Relaxed surfaces of LaNdIrRhO6 (P21)

Miller indices refer to the conventional cell with roughly a = 5.4 Å, b = 5.8 Å, c = 7.9 Å, beta = 90.0°. A slab's termination, or an adsorbate's site, needn't be the most stable one. Unless it was free, the lattice is the bulk crystal's, which may come from another functional.

A (100) slab (4 Ir, 4 La, 4 Nd, 24 O and 4 Rh atoms), relaxed in r2SCAN:
40
Lattice="5.861 0 0 0 7.8631 0 0 0 25.7453" pbc="T T F"
O 4.827 2.066 7.915
O 4.867 6.305 7.983
O 3.13 4.104 8.306
La 0.202 0.258 8.647
Nd 5.499 4.17 8.76
Ir 3.088 2.226 8.905
Rh 3.122 6.058 8.977
O 2.667 0.183 9.152
O 1.144 2.525 9.831
O 1.239 5.588 9.895
O 4.195 5.316 10.532
O 3.945 2.23 10.695
O 5.625 0.008 10.923
Nd 2.416 3.956 11.372
Rh 5.816 2.004 11.508
Ir 5.844 5.906 11.529
La 3.222 0.005 11.569
O 0.169 3.956 12.143
O 1.747 6.283 12.534
O 1.693 1.553 12.558
O 4.677 1.57 13.212
O 4.623 6.299 13.187
O 3.099 3.897 13.603
Ir 2.914 1.946 14.216
Rh 2.885 5.848 14.237
La 0.292 7.847 14.176
Nd 5.347 3.897 14.373
O 2.695 7.845 14.823
O 1.014 5.622 15.05
O 1.264 2.536 15.214
O 4.169 2.264 15.85
O 4.075 5.328 15.914
O 5.598 7.67 16.593
Rh 0.192 1.794 16.768
Ir 0.158 5.626 16.84
Nd 2.569 3.682 16.986
La 3.133 7.595 17.098
O 0.199 3.748 17.439
O 1.936 1.548 17.762
O 1.897 5.787 17.83

A (100) slab (4 Ir, 4 La, 4 Nd, 24 O and 4 Rh atoms), relaxed in r2SCAN:
40
Lattice="5.861 0 0 0 7.8631 0 0 0 25.8076" pbc="T T F"
O 3.935 2.453 8.017
O 3.962 5.947 7.973
O 5.666 0.17 8.325
La 3.238 0.269 8.623
Nd 2.683 4.202 8.776
Ir 5.704 6.151 8.945
Rh 5.677 2.149 9.005
O 0.278 4.123 9.293
O 1.798 6.447 9.84
O 1.715 1.729 9.871
O 4.588 1.442 10.549
O 4.855 6.091 10.729
O 3.2 3.941 10.966
La 0.483 0.039 11.402
Ir 2.938 1.984 11.533
Rh 2.971 5.933 11.53
Nd 5.53 3.945 11.665
O 2.787 0.028 12.138
O 1.206 2.415 12.59
O 1.248 5.44 12.628
O 4.179 2.407 13.179
O 4.136 5.433 13.217
O 5.717 7.819 13.669
Nd 2.6 3.903 14.143
Rh 0.041 1.915 14.278
Ir 0.007 5.863 14.275
La 3.414 7.809 14.406
O 0.269 3.907 14.842
O 1.925 1.757 15.079
O 1.658 6.406 15.258
O 4.645 6.119 15.937
O 4.729 1.401 15.968
O 3.209 3.724 16.515
Rh 2.746 5.698 16.803
Ir 2.773 1.696 16.862
Nd 5.613 3.645 17.032
La 0.307 7.579 17.184
O 2.735 7.678 17.483
O 1.031 1.9 17.834
O 1.004 5.394 17.791

A (010) slab (4 Ir, 4 La, 4 Nd, 24 O and 4 Rh atoms), relaxed in r2SCAN with the first 16 atoms held:
40
Lattice="5.4096 0 0 0.0076 7.8631 0 0 0 26.7425" pbc="T T F"
Nd 1.495 3.93 11.455
O 3.513 7.862 11.727
Ir 4.066 1.98 11.894
Rh 4.074 5.879 11.895
O 4.663 3.928 12.097
La 1.239 0.002 12.32
O 2.381 2.413 13.061
O 2.375 5.453 13.061
O 5.042 1.597 13.681
O 5.059 6.262 13.686
Nd 3.922 3.933 14.386
O 1.904 0.001 14.658
Rh 1.343 1.984 14.826
Ir 1.352 5.883 14.825
O 0.754 3.935 15.028
La 4.178 7.861 15.25
O 4.88 6.053 7.936
O 4.807 1.849 7.986
Nd 3.861 3.95 8.563
O 1.623 0.016 8.752
Rh 1.065 1.923 9.022
Ir 1.073 5.982 9.036
La 3.95 0.024 9.193
O 0.597 3.962 9.237
O 2.97 5.494 10.147
O 2.979 2.391 10.161
O 0.372 1.675 10.888
O 0.435 6.152 10.899
O 3.118 2.278 15.822
O 3.004 5.433 15.911
O 0.286 1.623 16.587
O 0.297 6.292 16.572
O 3.352 0.062 17.536
Nd 1.305 3.986 17.46
Ir 3.81 2.112 17.667
Rh 3.818 5.858 17.696
O 4.423 3.969 17.964
La 1.179 0.043 18.209
O 2.141 5.769 18.723
O 2.193 2.21 18.756

A (10-1) slab (6 Ir, 6 La, 6 Nd, 36 O and 6 Rh atoms), relaxed in r2SCAN:
60
Lattice="5.861 0 0 0 9.5399 0 0 0 28.9893" pbc="T T F"
O 1.157 3.469 8.431
O 1.489 8.134 8.358
O 4.025 8.156 8.391
Ir 5.642 7.407 8.481
La 0.555 1.332 8.566
Nd 2.661 5.173 8.938
O 4.207 3.579 9.08
O 2.615 0.981 9.229
O 0.366 5.924 9.557
Rh 2.746 8.628 9.87
Rh 0.017 4.008 10.049
O 5.796 1.97 10.643
O 3.191 6.689 10.609
O 1.909 4.182 11.025
La 3.38 2.229 11.075
O 1.211 8.846 11.228
Nd 5.42 7.153 11.471
O 4.106 9.237 11.553
O 4.76 4.604 11.702
Ir 0.01 0.651 12.238
Ir 2.973 5.441 12.265
O 1.81 1.52 12.817
O 1.215 6.364 12.918
La 0.453 3.732 13.275
Nd 2.518 8.532 13.27
O 4.722 1.943 13.403
O 4.085 6.76 13.483
O 2.791 4.157 13.848
O 0.203 8.929 13.854
Rh 2.953 2.2 14.435
Rh 0.023 6.99 14.554
O 3.134 0.261 15.136
O 5.721 5.033 15.142
O 1.155 2.43 15.506
O 1.792 7.247 15.586
Nd 5.448 0.658 15.72
La 3.383 5.458 15.714
O 4.146 2.826 16.071
O 4.741 7.67 16.173
Ir 0.043 3.749 16.725
Ir 2.94 8.538 16.751
O 1.83 4.586 17.288
O 1.175 9.493 17.436
Nd 2.49 2.037 17.518
O 4.141 0.344 17.762
La 0.449 6.961 17.914
O 4.84 5.008 17.965
O 2.865 7.22 18.346
O 0.26 2.5 18.38
Rh 2.948 5.181 18.94
Rh 5.677 0.562 19.119
O 3.297 3.266 19.432
O 5.545 8.209 19.76
O 1.277 5.611 19.909
Nd 5.592 4.017 20.051
La 3.485 7.858 20.423
Ir 2.711 1.783 20.508
O 1.095 1.033 20.598
O 4.419 1.056 20.632
O 4.088 5.721 20.559

A (101) slab (6 Ir, 6 La, 6 Nd, 36 O and 6 Rh atoms), relaxed in r2SCAN:
60
Lattice="5.861 0 0 0 9.5485 0 0 0 28.9657" pbc="T T F"
O 1.187 2.998 8.435
O 1.482 7.764 8.411
O 4.014 7.805 8.483
Rh 5.638 8.579 8.455
La 0.559 5.154 8.574
Nd 2.668 1.26 8.94
O 4.217 2.874 9.086
O 2.637 5.469 9.25
O 0.395 0.567 9.53
Ir 2.766 7.366 9.896
Ir 0.043 2.461 10.058
O 5.794 4.496 10.646
O 3.19 9.303 10.622
O 1.924 2.289 11.028
La 3.391 4.213 11.089
O 1.214 7.168 11.208
Nd 5.442 8.889 11.423
O 4.092 6.808 11.518
O 4.775 1.854 11.701
Rh 0.013 5.831 12.231
Rh 2.982 1.023 12.263
O 1.817 4.957 12.818
O 1.221 0.092 12.92
La 0.465 2.739 13.265
Nd 2.526 7.484 13.261
O 4.722 4.524 13.394
O 4.104 9.241 13.471
O 2.804 2.32 13.837
O 0.213 7.089 13.851
Ir 2.957 4.278 14.43
Ir 0.026 9.022 14.536
O 5.734 1.431 15.129
O 3.143 6.212 15.115
O 1.173 4.059 15.495
O 1.791 8.776 15.571
La 3.395 1.013 15.701
Nd 5.456 5.817 15.705
O 4.151 3.66 16.046
O 4.748 8.343 16.148
Rh 0.051 2.728 16.703
Rh 2.944 7.469 16.734
O 1.845 1.897 17.265
O 1.162 6.492 17.447
Nd 2.511 4.412 17.543
O 4.145 6.132 17.757
O 4.854 1.463 17.938
La 0.461 9.087 17.877
O 0.259 3.997 18.343
O 2.864 8.804 18.32
Ir 2.973 1.291 18.908
Ir 5.697 5.934 19.07
O 3.326 3.185 19.435
O 5.567 7.832 19.715
O 1.287 0.878 19.879
Nd 5.599 2.492 20.025
La 3.489 8.147 20.391
O 4.117 0.753 20.53
Rh 2.708 4.721 20.511
O 1.083 5.495 20.482
O 4.412 5.537 20.555

A (11-1) slab (12 Ir, 12 La, 12 Nd, 72 O and 12 Rh atoms), relaxed in r2SCAN with the first 50 atoms held:
120
Lattice="7.9759 0 0 0.6481 17.6166 0 0 0 26.2954" pbc="T T F"
O 0.951 4.407 11.199
O 3.549 7.797 11.175
O 5.263 13.215 11.199
O 7.861 16.606 11.175
Ir 1.549 8.384 11.378
Rh 5.549 8.376 11.369
Rh 1.885 17.184 11.369
Ir 5.861 17.193 11.378
O 5.861 3.648 11.495
O 2.197 12.456 11.495
O 3.221 0.13 11.635
O 7.533 8.938 11.635
O 6.097 6.501 11.984
O 2.433 15.309 11.984
La 3.773 2.328 12.439
La 8.085 11.136 12.439
O 3.553 5.082 12.54
O 7.865 13.89 12.54
La 7.607 2.406 12.586
La 3.943 11.215 12.586
O 1.293 6.905 12.771
O 5.605 15.714 12.771
O 5.863 0.788 12.928
O 2.199 9.596 12.928
Rh 1.543 4.907 13.141
Ir 5.543 4.898 13.131
Ir 1.879 13.706 13.131
Rh 5.855 13.715 13.141
O 0.942 0.106 13.382
O 5.254 8.914 13.382
O 1.8 2.9 13.565
O 6.112 11.709 13.565
O 7.518 4.778 13.745
Nd 3.477 7.355 13.673
O 3.854 13.587 13.745
Nd 7.789 16.163 13.673
Nd 7.276 7.45 13.853
Nd 3.612 16.258 13.853
O 5.04 3.263 14.29
O 1.376 12.071 14.29
O 3.544 0.78 14.724
O 5.258 6.198 14.747
O 7.856 9.589 14.724
O 1.594 15.007 14.747
Ir 1.543 1.368 14.927
Rh 5.544 1.359 14.917
Rh 1.88 10.167 14.917
Ir 5.856 10.176 14.927
O 2.192 5.439 15.044
O 6.504 14.247 15.044
O 8.058 16.532 6.972
O 1.629 8.541 7.669
O 1.522 1.726 8.148
Ir 1.075 15.535 8.052
Rh 1.505 6.697 8.164
O 5.658 10.514 8.154
O 1.648 4.766 8.56
La 7.498 0.688 8.747
O 5.669 13.538 8.7
La 3.713 9.299 8.832
O 7.259 3.23 8.991
La 7.594 9.322 8.957
O 3.49 11.948 9.004
La 3.254 0.549 9.173
O 5.042 5.013 9.153
O 1.4 14.012 9.279
O 5.835 7.809 9.427
O 2.242 16.453 9.408
Ir 1.258 3.131 9.583
Rh 5.307 3.124 9.629
Ir 5.47 11.849 9.577
Rh 1.567 12.004 9.643
O 5.299 16.053 9.803
O 5.488 1.058 9.942
O 0.81 7.237 9.908
Nd 7.076 5.587 10.013
Nd 3.646 14.357 9.975
O 1.748 9.99 10.059
O 7.484 11.776 10.126
O 3.247 2.932 10.158
Nd 7.178 14.448 10.247
Nd 3.18 5.545 10.281
O 0.748 1.483 10.71
O 4.981 10.221 10.75
O 7.546 1.926 15.291
O 3.876 10.688 15.291
O 2.377 8.259 15.538
O 6.785 17.148 15.519
La 7.855 4.248 16.042
O 7.828 6.901 16.134
La 4.502 12.967 16.068
O 4.203 15.707 16.161
O 1.971 17.414 16.249
La 3.976 4.182 16.296
La 8.067 13.011 16.299
O 2.276 2.499 16.402
O 5.607 8.712 16.376
O 6.44 11.284 16.515
Rh 2.129 15.417 16.648
Ir 1.859 6.654 16.698
Rh 5.746 6.667 16.652
Ir 6.233 15.567 16.691
O 5.251 1.908 16.865
O 1.515 10.888 16.894
Nd 7.832 9.203 17.069
O 2.301 13.4 17.096
O 5.993 4.782 17.189
Nd 3.455 0.43 17.266
O 3.82 6.657 17.306
O 8.199 15.541 17.292
Nd 7.321 0.478 17.418
Nd 3.561 9.153 17.433
O 6.024 13.877 17.575
O 1.539 4.993 17.714
Rh 1.577 3.036 18.144
O 1.598 8.063 18.093
O 6.013 16.892 18.096
Ir 2.641 11.822 18.267
O 1.445 1.197 18.596
O 3.636 10.755 19.289

A (112) slab (8 Ir, 8 La, 8 Nd, 48 O and 8 Rh atoms), relaxed in r2SCAN with the first 32 atoms held:
80
Lattice="7.9759 0 0 -0.6327 11.186 0 0 0 26.3967" pbc="T T F"
O 7.218 2.031 11.179
Nd 6.513 10.705 11.525
Nd 2.337 10.562 11.671
Rh 1.242 2.025 11.789
Ir 5.218 2.018 11.8
Rh 0.911 7.631 11.826
Ir 4.91 7.638 11.814
O 2.921 8.257 11.808
O 6.886 7.018 11.889
La 7.447 4.681 11.95
La 3.305 4.565 12.07
O 3.226 1.944 12.406
O 5.475 3.784 12.841
O 0.947 0.274 12.92
O 1.559 5.984 12.917
O 5.465 9.222 12.988
O 5.868 0.915 13.429
O 0.739 3.206 13.409
O 4.625 6.499 13.548
O 0.66 8.597 13.615
O 2.916 10.39 13.973
Nd 2.844 7.877 14.319
Nd 6.643 7.734 14.465
Ir 1.241 4.811 14.609
Rh 5.218 4.804 14.62
O 7.228 5.429 14.602
Ir 0.916 10.377 14.595
Rh 4.916 10.383 14.584
La 3.778 1.854 14.744
O 3.216 4.19 14.684
La 7.612 1.738 14.864
O 6.9 10.303 15.201
O 5.025 1.258 7.912
O 0.935 3.095 7.983
O 0.642 9.06 8.062
O 5.082 6.789 8.186
O 3.039 4.767 8.435
Nd 3.035 2.255 8.622
Ir 0.718 10.728 8.836
Nd 6.903 2.359 8.868
O 7.38 0.058 9.049
Rh 4.658 10.826 9.019
Ir 1.161 4.777 9.058
Rh 4.925 5.04 9.128
La 3.14 7.792 9.115
O 2.715 10.205 9.171
La 7.029 7.612 9.265
O 7.035 4.797 9.529
O 1.217 6.674 9.978
O 1.818 0.953 10.143
O 4.656 3.131 10.145
O 5.201 8.929 10.148
O 4.253 6.14 10.658
O 1.468 3.829 10.772
O 4.97 0.271 10.873
O 0.331 9.271 10.902
O 1.815 0.939 15.576
O 5.793 3.1 15.581
O 4.69 8.596 15.588
O 1.881 6.335 15.738
O 5.077 0.365 16.213
O 1.578 9.267 16.19
O 0.93 3.628 16.328
O 4.957 5.842 16.392
O 7.13 7.603 16.835
Nd 7.171 5.058 17.198
Ir 5.54 2.183 17.338
O 3.495 2.531 17.256
Nd 3.056 4.804 17.305
Rh 1.281 7.455 17.299
Ir 5.019 7.723 17.336
O 7.425 1.354 17.438
Rh 1.467 1.785 17.353
La 7.236 10.144 17.556
La 3.149 10.276 17.693
O 3.157 7.654 17.978
O 1.132 5.755 18.303
O 1.809 0.093 18.395
O 5.667 3.81 18.392
O 5.225 9.389 18.449

A (11-2) slab (8 Ir, 8 La, 8 Nd, 48 O and 8 Rh atoms), relaxed in r2SCAN with the first 32 atoms held:
80
Lattice="7.9759 0 0 0.643 11.178 0 0 0 27.2436" pbc="T T F"
O 3.553 6.316 11.594
Nd 3.477 8.831 11.946
Nd 7.276 8.979 12.087
O 7.213 0.105 12.234
Rh 1.237 0.715 12.234
Ir 5.213 0.727 12.24
Rh 1.543 6.341 12.22
Ir 5.543 6.329 12.213
O 3.221 1.333 12.308
La 3.773 3.672 12.372
La 7.607 3.794 12.487
O 7.518 6.411 12.833
O 5.863 2.367 13.325
O 1.8 4.573 13.259
O 5.258 8.076 13.333
O 2.428 10.311 13.413
O 5.04 5.147 13.831
O 2.192 7.45 13.855
O 0.942 1.865 13.972
O 5.6 10.944 14.03
O 7.86 9.142 14.391
Nd 7.141 0.479 14.743
Nd 2.964 0.626 14.884
O 3.544 2.931 15.03
Rh 5.544 3.541 15.03
Ir 1.543 3.552 15.036
Ir 1.874 9.155 15.009
Rh 5.85 9.167 15.016
O 7.528 4.159 15.104
La 8.08 6.498 15.168
La 3.938 6.619 15.283
O 3.849 9.236 15.629
O 1.469 4.781 8.054
O 1.179 7.503 8.263
O 5.194 5.325 8.42
O 1.379 1.728 8.52
Nd 7.451 5.907 8.801
O 7.232 3.434 8.893
Nd 3.103 6.021 9.136
Ir 1.2 3.493 9.5
Rh 5.346 3.661 9.509
O 3.519 8.358 9.478
Ir 1.481 8.862 9.534
La 7.473 0.755 9.566
O 7.496 9.564 9.641
Rh 5.514 8.91 9.69
La 3.15 1.036 9.793
O 3.23 3.556 10.018
O 5.45 1.725 10.409
O 0.902 5.28 10.58
O 6.239 7.259 10.57
O 2.124 10.692 10.554
O 0.679 2.251 11.072
O 5.122 10.392 11.081
O 5.77 4.56 11.245
O 1.315 8.196 11.389
O 6.082 7.322 15.906
O 1.66 10.938 15.973
O 6.127 2.009 16.169
O 2.279 5.032 16.223
O 6.55 10.26 16.616
O 5.298 4.743 16.712
O 1.222 8.223 16.685
O 1.294 2.598 16.873
O 3.508 0.81 17.206
Nd 3.592 3.244 17.405
Rh 1.867 6.529 17.583
Rh 1.377 0.676 17.732
Ir 5.55 0.816 17.736
Nd 7.219 3.527 17.654
O 7.864 5.875 17.691
Ir 5.907 6.595 17.745
O 3.864 7.101 17.777
La 4.22 9.461 18.145
O 7.481 0.959 18.343
La 7.914 9.553 18.496
O 5.354 2.571 18.703
O 2.154 10.216 18.879
O 6.196 7.932 19.038
O 5.896 10.715 19.183

A (130) slab (12 Ir, 12 La, 12 Nd, 72 O and 12 Rh atoms), relaxed in r2SCAN with the first 47 atoms held:
120
Lattice="7.8631 0 0 -0.0156 17.2548 0 0 0 27.0561" pbc="T T F"
La 7.849 11.2 11.495
La -0.002 2.786 11.572
O 1.581 16.002 11.561
O 6.246 15.989 11.562
O -0.012 13.533 11.708
O 2.41 1.461 11.883
O 5.45 1.47 11.886
O 3.922 4.732 12.039
Rh 5.873 5.357 12.049
Ir 1.974 5.361 12.05
O 7.855 5.943 12.082
Rh 1.969 14.005 12.057
Ir 5.869 14.001 12.054
O 1.591 9.234 12.238
O 6.256 9.225 12.229
O 3.92 14.492 12.448
Nd 3.921 7.93 12.511
O 2.398 12.011 12.577
O 5.437 12.02 12.58
Nd 3.916 16.819 12.605
La 7.844 16.288 13.333
O 1.592 3.835 13.399
O 6.256 3.822 13.399
La -0.007 7.874 13.41
O -0.002 1.366 13.545
O 2.405 6.549 13.72
O 5.444 6.558 13.724
Rh 1.98 1.838 13.894
Ir 5.879 1.834 13.892
O 3.917 9.82 13.876
Ir 1.969 10.449 13.888
Rh 5.868 10.445 13.887
O 7.849 11.031 13.92
O 1.586 14.322 14.076
O 6.251 14.313 14.067
O 3.93 2.325 14.285
Nd 3.916 13.018 14.348
Nd 3.927 4.652 14.443
O 2.393 17.099 14.414
O 5.432 17.108 14.418
La 7.855 4.121 15.17
O 1.586 8.923 15.236
O 6.251 8.91 15.237
La -0.012 12.962 15.247
O 7.856 6.454 15.383
O 2.4 11.637 15.558
O 5.439 11.646 15.561
La 0 1.124 8.004
O 6.038 5.864 8.022
O 0.016 3.55 8.095
O 1.884 5.906 8.087
O 7.794 12.746 8.104
O 3.815 12.606 8.357
Rh 1.945 3.966 8.55
Rh 5.908 12.539 8.463
O 1.64 16.309 8.533
O 6.198 16.345 8.539
Ir 5.992 3.988 8.587
Ir 1.69 12.587 8.61
Nd 3.907 15.094 8.783
O 2.154 1.842 8.864
O 5.722 1.877 8.884
O 3.981 4.381 8.914
Nd 3.951 6.655 8.933
La 0.048 6.248 9.462
O 0.003 8.613 9.701
La 7.813 15.019 9.686
O 6.096 10.906 9.836
O 1.797 10.976 9.864
Rh 1.929 8.978 10.144
O 2.429 13.765 10.1
O 5.474 13.82 10.063
Ir 1.969 0.243 10.205
Rh 5.89 0.257 10.208
Ir 5.985 8.962 10.179
O 3.913 16.9 10.205
O -0.001 0.798 10.283
O 6.127 4.007 10.545
O 1.625 4.101 10.512
O 3.973 9.343 10.547
Nd 3.918 2.733 10.576
Nd 3.95 11.728 10.688
O 2.406 6.929 10.764
O 5.479 6.954 10.759
O 3.903 14.956 15.654
Ir 1.961 15.573 15.729
Rh 5.849 15.555 15.732
Rh 1.948 6.923 15.774
Ir 5.903 6.932 15.766
O 7.837 16.138 15.753
O 6.286 2.124 15.942
O 1.595 2.152 15.948
O 2.314 4.902 16.143
Nd 3.934 0.902 16.241
O 5.45 4.979 16.197
O 3.932 7.364 16.259
Nd 3.887 9.711 16.473
La 0.025 0.701 17.04
O 6.043 14.048 17.137
O 1.761 14.083 17.129
La 0.01 9.222 17.176
O 7.794 11.628 17.164
O 5.476 16.741 17.368
O 2.318 16.77 17.387
Rh 1.987 12.038 17.457
Ir 5.787 12.031 17.46
O 3.941 2.862 17.613
Ir 2.081 3.522 17.579
Rh 5.833 3.513 17.583
O 0.035 3.981 17.577
O 1.552 7.214 17.73
O 6.303 7.235 17.716
O 2.119 10.123 17.926
O 3.912 12.465 17.937
Nd 3.896 14.871 17.917
O 5.678 10.151 17.966
Nd 3.955 5.855 18.099
La 0.001 5.834 18.861
O 2.2 4.703 19.149
O 5.712 4.768 19.123

A (011) slab (12 Ir, 12 La, 12 Nd, 72 O and 12 Rh atoms), relaxed in r2SCAN with the first 44 atoms held:
120
Lattice="10.8193 0 0 -5.4021 9.8071 0 0 0 29.759" pbc="T T F"
Rh 1.336 0.536 12.519
Rh 6.745 0.536 12.519
Rh -1.343 5.411 12.541
Rh 4.066 5.411 12.541
O 3.035 1.575 13.199
O 8.445 1.575 13.199
Nd 1.488 3.585 13.353
Nd 6.897 3.585 13.353
O -3.506 8.653 13.569
O 1.904 8.653 13.569
O -3.043 5.765 13.731
O 2.367 5.765 13.731
O -0.359 6.787 13.748
O 5.051 6.787 13.748
O -0.754 3.967 13.869
O 4.655 3.967 13.869
La -1.239 9.004 14.046
La 4.171 9.004 14.046
O 0.351 1.3 14.184
O 5.761 1.3 14.184
Ir 4.058 2.284 14.87
Ir 9.468 2.284 14.87
Ir 1.344 7.164 14.888
Ir 6.754 7.164 14.888
O 2.374 3.328 15.547
O 7.783 3.328 15.547
Nd -1.495 5.339 15.701
Nd 3.914 5.339 15.701
O 3.498 0.595 15.921
O 8.908 0.595 15.921
O -2.381 7.515 16.082
O 3.028 7.515 16.082
O 0.367 8.539 16.091
O 5.777 8.539 16.091
O 0.747 5.724 16.215
O 6.156 5.724 16.215
La 1.231 0.952 16.393
La 6.641 0.952 16.393
O -0.375 3.045 16.532
O 5.035 3.045 16.532
Rh 1.336 4.038 17.218
Rh 6.745 4.038 17.218
Rh -1.343 8.913 17.24
Rh 4.066 8.913 17.24
Rh 9.155 1.862 8.22
Rh 6.973 6.637 8.498
O -2.311 7.87 8.568
O 3.049 7.919 8.594
Nd 1.814 0.179 8.745
O 6.977 4.851 8.665
Nd 1.373 9.568 8.802
O 7.4 2.215 8.924
O 1.416 5.145 8.881
O 4.469 0.378 9.118
O 10.237 0.5 9.121
O 2.207 2.332 9.136
La 3.628 5.431 9.183
La -0.918 5.64 9.245
O -0.566 3.286 9.253
O 4.906 3.451 9.316
O 5.941 8.002 9.444
O 0.279 7.67 9.542
Ir 6.695 3.649 10.113
Ir 4.166 8.658 10.101
Ir 1.169 3.614 10.182
Ir -1.376 8.572 10.244
O 2.409 9.599 10.824
Nd 3.932 1.936 10.864
O -3.012 9.712 10.883
Nd 9.352 1.838 11.092
O 3.604 6.899 11.106
O -1.909 6.79 11.167
O 2.884 4.1 11.329
O 8.388 3.978 11.394
O 5.811 5.015 11.419
O 0.287 5.084 11.356
O 6.175 2.23 11.507
O 0.722 2.212 11.598
La 1.304 7.226 11.719
La 6.647 7.231 11.709
O -0.321 9.286 11.858
O 5.072 9.362 11.851
O -2.378 5.051 17.883
O 3.002 5.099 17.874
Nd -3.902 7.09 18.049
Nd 1.43 7.108 18.048
O 7.309 2.351 18.21
O 1.897 2.281 18.259
O -3.128 9.322 18.295
O 2.402 9.255 18.402
O 5.181 0.415 18.503
O 10.375 0.523 18.517
O 4.655 7.524 18.532
La -1.267 2.779 18.631
O -0.865 7.438 18.619
O 5.809 4.785 18.878
O 0.362 4.896 18.887
La 4.15 2.603 18.983
Ir 4.108 5.813 19.484
Ir 6.89 0.934 19.631
Ir -1.428 5.703 19.639
Ir 1.351 0.834 19.679
O 2.463 6.725 20.177
O -3.132 6.467 20.363
Nd 3.645 8.736 20.411
Nd -0.982 8.804 20.517
O 3.104 0.965 20.559
O 5.901 2.329 20.644
O 0.648 2.466 20.629
O -1.99 4.015 20.737
O 3.654 4.249 20.681
O 1.192 9.122 20.766
Rh -4.153 8.121 20.86
O 8.279 1.204 20.956
La 1.347 4.851 21.014
La 6.394 4.501 21.094
O 5.087 6.697 21.066
O -0.358 6.458 21.154
O -5.029 9.769 21.187
Rh -1.086 2.272 21.428

A (102) slab (8 Ir, 8 La, 8 Nd, 48 O and 8 Rh atoms), relaxed in r2SCAN:
80
Lattice="5.861 0 0 0 13.3809 0 0 0 29.2322" pbc="T T F"
O 0.218 11.891 7.765
O 1.152 8.383 8.592
O 4.272 8.105 8.716
Nd 5.574 9.97 9.021
O 2.7 3.224 9.244
La 0.43 3.77 9.187
Ir 0.121 13.014 9.188
Rh 5.783 6.967 9.278
O 1.677 5.767 9.417
O 4.2 12.885 9.744
O 4.689 5.292 9.947
O 1.803 13.117 9.998
O 5.755 1.679 10.349
Nd 2.653 8.036 10.309
Rh 2.946 11.528 10.607
La 3.287 1.559 10.65
Ir 2.887 4.7 10.679
O 1.263 10.25 10.874
O 0.337 7.51 11.122
O 4.205 9.851 11.116
O 1.091 4.093 11.599
O 3.127 6.34 11.916
O 4.08 3.582 12.037
Ir 0.042 9.184 12.175
La 0.4 12.636 12.197
Rh 5.823 2.473 12.255
Nd 5.38 5.726 12.372
O 1.789 1.492 12.533
O 2.737 12.084 12.589
O 4.68 0.86 12.914
O 1.742 8.62 13.208
O 4.723 8.037 13.504
O 5.678 10.792 13.455
Nd 2.448 3.772 13.749
Ir 2.914 0.314 13.789
Rh 2.914 7.009 13.819
La 3.354 10.206 13.876
O 1.163 5.908 14.098
O 0.152 3.203 14.192
O 4.055 5.369 14.519
O 1.125 13.138 14.713
O 3.082 1.923 15.04
O 4.093 12.599 15.134
Ir 5.845 4.812 15.443
La 0.423 8.301 15.357
Rh 5.844 11.498 15.414
Nd 5.379 1.354 15.484
O 1.792 10.47 15.728
O 2.748 7.715 15.777
O 4.672 9.887 16.024
O 1.749 4.266 16.318
O 5.667 6.423 16.644
O 4.719 3.634 16.699
Nd 2.45 12.781 16.86
Rh 2.893 2.653 16.978
La 3.33 5.871 17.036
Ir 2.972 9.323 17.057
O 1.15 1.544 17.195
O 0.196 12.167 17.316
O 4.021 1.033 17.633
O 1.275 8.656 18.117
O 3.268 10.998 18.11
O 4.193 8.257 18.358
Ir 5.817 0.427 18.553
La 0.356 3.567 18.582
Rh 0.015 6.979 18.625
O 2.824 3.447 18.883
Nd 5.584 10.471 18.923
O 4.734 5.39 19.234
O 1.758 13.215 19.285
O 1.269 5.622 19.488
O 4.608 12.74 19.815
La 3.36 1.356 20.045
O 5.631 1.902 19.988
Ir 3.052 5.493 20.044
Rh 2.853 11.54 19.954
Nd 2.644 8.537 20.211
O 1.341 10.402 20.516
O 4.082 10.124 20.641
O 3.149 6.616 21.467

A (111) slab (6 Ir, 6 La, 6 Nd, 36 O and 6 Rh atoms), relaxed in r2SCAN with the first 23 atoms held:
60
Lattice="7.9759 0 0 3.6742 8.8133 0 0 0 26.7457" pbc="T T F"
O 8.715 5.541 11.367
O 8.923 2.604 11.832
O 7.228 8.028 11.794
Rh 5.218 7.44 12.009
Ir 9.217 7.443 11.996
O 5.868 3.374 12.112
O 3.216 6.878 12.264
O 6.097 0.504 12.607
La 3.778 4.681 13.062
O 3.549 1.924 13.171
La 7.612 4.61 13.213
O 1.293 0.11 13.399
O 5.866 6.224 13.566
Ir 1.549 2.109 13.764
Rh 5.549 2.111 13.752
O 8.932 6.913 14.002
O 1.806 4.114 14.191
Nd 7.151 8.464 14.296
O 7.533 2.23 14.363
Nd 10.95 8.375 14.48
O 5.045 3.745 14.913
O 3.558 6.232 15.34
O 5.254 0.809 15.379
O 7.404 0.216 8.057
O 5.119 7.014 8.079
Ir 1.292 0.066 8.589
Rh 5.571 0.401 8.575
O 9.347 5.291 8.706
O 3.32 0.004 8.899
O 1.323 2.039 9.294
La 7.373 6.502 9.339
La 3.29 6.309 9.479
O 7.185 3.796 9.615
O 5.019 1.969 9.817
O 9.533 7.877 10.047
Ir 5.327 3.879 10.247
Rh 9.164 3.943 10.184
O 4.642 8.673 10.545
Nd 7.256 1.512 10.692
O 3.251 4.026 10.749
O 5.455 5.877 10.695
Nd 2.994 1.433 10.843
Ir 5.537 5.633 15.532
Rh 9.494 5.602 15.62
O 2.238 1.675 15.697
O 7.502 5.033 15.931
O 6.08 7.483 16.083
La 8.116 2.77 16.615
O 7.792 0.141 16.736
La 4 2.935 16.886
O 9.194 7.098 17.084
O 2.06 4.452 17.242
Rh 1.884 0.334 17.331
Ir 5.72 0.369 17.281
O 5.219 5.102 17.515
O 6.106 2.277 17.71
Nd 3.508 6.688 17.691
Nd 7.063 6.631 17.946
O 3.84 0.442 17.964
O 5.25 7.754 18.778
